Relaxed surfaces of Ca3PdN (Pm-3m)

Miller indices refer to the conventional cell with roughly a = 4.8 Å. A slab's termination, or an adsorbate's site, needn't be the most stable one. Unless it was free, the lattice is the bulk crystal's, which may come from another functional.

A (100) slab (9 Ca, 3 N and 3 Pd atoms), relaxed in r2SCAN with the first 5 atoms held:
15
Lattice="4.7764 0 0 0 4.7764 0 0 0 26.961" pbc="T T F"
Pd 0 0 12.286
Ca 2.388 2.388 12.286
Ca 2.388 0 14.675
Ca 0 2.388 14.675
N 2.388 2.388 14.675
Ca 2.388 2.388 7.568
Pd 0 0 7.931
N 2.388 2.388 9.84
Ca 2.388 0 9.933
Ca 0 2.388 9.933
Pd 0 0 17.145
Ca 2.388 2.388 17.072
N 2.388 2.388 19.381
Ca 2.388 0 19.495
Ca 0 2.388 19.495

A (110) slab (15 Ca, 5 N and 5 Pd atoms), relaxed in r2SCAN with the first 13 atoms held:
25
Lattice="4.7764 0 0 0 6.7549 0 0 0 31.9071" pbc="T T F"
Pd 0 0 12.576
Ca 0 3.377 12.576
N 2.388 3.377 12.576
Ca 2.388 1.689 14.265
Ca 2.388 5.066 14.265
Ca 0 0 15.954
N 2.388 0 15.954
Pd 0 3.377 15.954
Ca 2.388 1.689 17.642
Ca 2.388 5.066 17.642
Pd 0 0 19.331
Ca 0 3.377 19.331
N 2.388 3.377 19.331
Ca 2.388 1.962 7.919
Ca 0 6.415 8.962
N 2.388 0.096 9.179
Pd 0 3.141 9.466
Ca 2.388 4.825 10.644
Ca 2.388 1.434 11.073
Ca 2.388 1.434 20.834
Ca 2.388 4.825 21.263
Pd 0 3.141 22.441
N 2.388 0.096 22.728
Ca 0 6.415 22.945
Ca 2.388 1.962 23.988

A (221) slab (42 Ca, 14 N and 14 Pd atoms), relaxed in r2SCAN with the first 24 atoms held:
70
Lattice="10.6804 0 0 -4.2721 12.8164 0 0 0 26.1649" pbc="T T F"
Ca 7.476 2.492 11.49
Pd 6.408 5.696 11.49
Ca 5.34 8.9 11.49
Pd 4.272 12.104 11.49
Ca 5.34 0 12.286
N -1.068 3.204 12.286
Ca 4.272 3.204 12.286
Ca 3.204 6.408 12.286
N -3.204 9.612 12.286
Ca 2.136 9.612 12.286
Pd 2.136 0.712 13.082
Ca 1.068 3.916 13.082
Pd 0 7.12 13.082
Ca -1.068 10.324 13.082
Ca 9.612 1.424 13.879
N 3.204 4.628 13.879
Ca 8.544 4.628 13.879
Ca 7.476 7.832 13.879
N 1.068 11.036 13.879
Ca 6.408 11.036 13.879
Pd 6.408 2.136 14.675
Ca 5.34 5.34 14.675
Pd 4.272 8.544 14.675
Ca 3.204 11.748 14.675
Ca 0.203 4.866 8.01
Ca 7.768 6.692 7.962
Ca -1.745 11.33 8.075
Ca 5.779 12.789 8.073
Pd 8.646 2.689 8.631
Pd 6.423 9.649 8.612
Ca 5.712 3.787 9.042
N -0.923 6.527 9.039
Ca 4.24 6.812 8.967
N 1.314 0.176 9.086
Ca 6.39 0.454 9.115
Ca 3.303 10.069 9.198
N 6.277 5.966 9.475
Ca 3.125 1.466 9.69
Ca 0.94 7.586 9.895
Pd 2.209 4.374 10.1
Pd 0.25 10.749 10.111
N 5.362 1.899 10.506
N 3.199 8.217 10.501
Ca 0.027 1.953 10.616
Ca -2.177 8.367 10.556
Ca -1.436 5.094 10.769
Ca -3.346 11.546 10.851
Ca 0.084 12.675 15.336
Ca 2.387 6.368 15.428
Ca 3.07 2.974 15.564
Ca 1.01 9.406 15.586
N 5.286 12.444 15.626
N 7.429 6.114 15.684
Pd -2.251 9.95 16.034
Pd -0.268 3.435 16.097
Ca 1.02 0.516 16.322
Ca -1.126 7.05 16.37
N 4.253 8.652 16.707
Ca 8.357 1.047 16.959
N 3.171 0.739 17.113
Ca 7.461 4.332 17.055
N 1.05 7.175 17.115
Ca 6.097 7.406 17.181
Ca 5.25 10.659 17.151
Pd 4.247 4.801 17.548
Pd 1.951 11.631 17.558
Ca 4.756 1.859 18.14
Ca 1.092 5.149 18.116
Ca -1.046 11.515 18.13
Ca 2.604 8.412 18.21

A (210) slab (18 Ca, 6 N and 6 Pd atoms), relaxed in r2SCAN with the first 10 atoms held:
30
Lattice="4.7764 0 0 0 10.6804 0 0 0 26.7684" pbc="T T F"
Ca 2.388 3.204 11.782
Pd 0 8.544 11.782
Ca 0 1.068 12.85
N 2.388 1.068 12.85
Ca 2.388 6.408 12.85
Pd 0 4.272 13.918
Ca 2.388 9.612 13.918
Ca 2.388 2.136 14.986
Ca 0 7.476 14.986
N 2.388 7.476 14.986
Ca 2.388 1.042 7.659
Pd 0 6.354 8.059
Ca 0 9.372 8.353
Ca 2.388 4.421 8.618
N 2.388 9.731 8.6
Pd 0 2.193 9.537
Ca 2.388 7.508 9.573
Ca 2.388 0.006 10.709
N 2.388 5.337 10.728
Ca 0 5.369 10.754
Ca 2.388 5.289 15.884
Pd 0 0.123 16.024
Ca 0 3.216 17.053
N 2.388 3.252 17.259
Ca 2.388 8.275 17.293
Pd 0 6.233 17.878
Ca 2.388 0.919 18.212
Ca 2.388 4.649 19.064
N 2.388 9.57 19.145
Ca 0 9.204 19.536
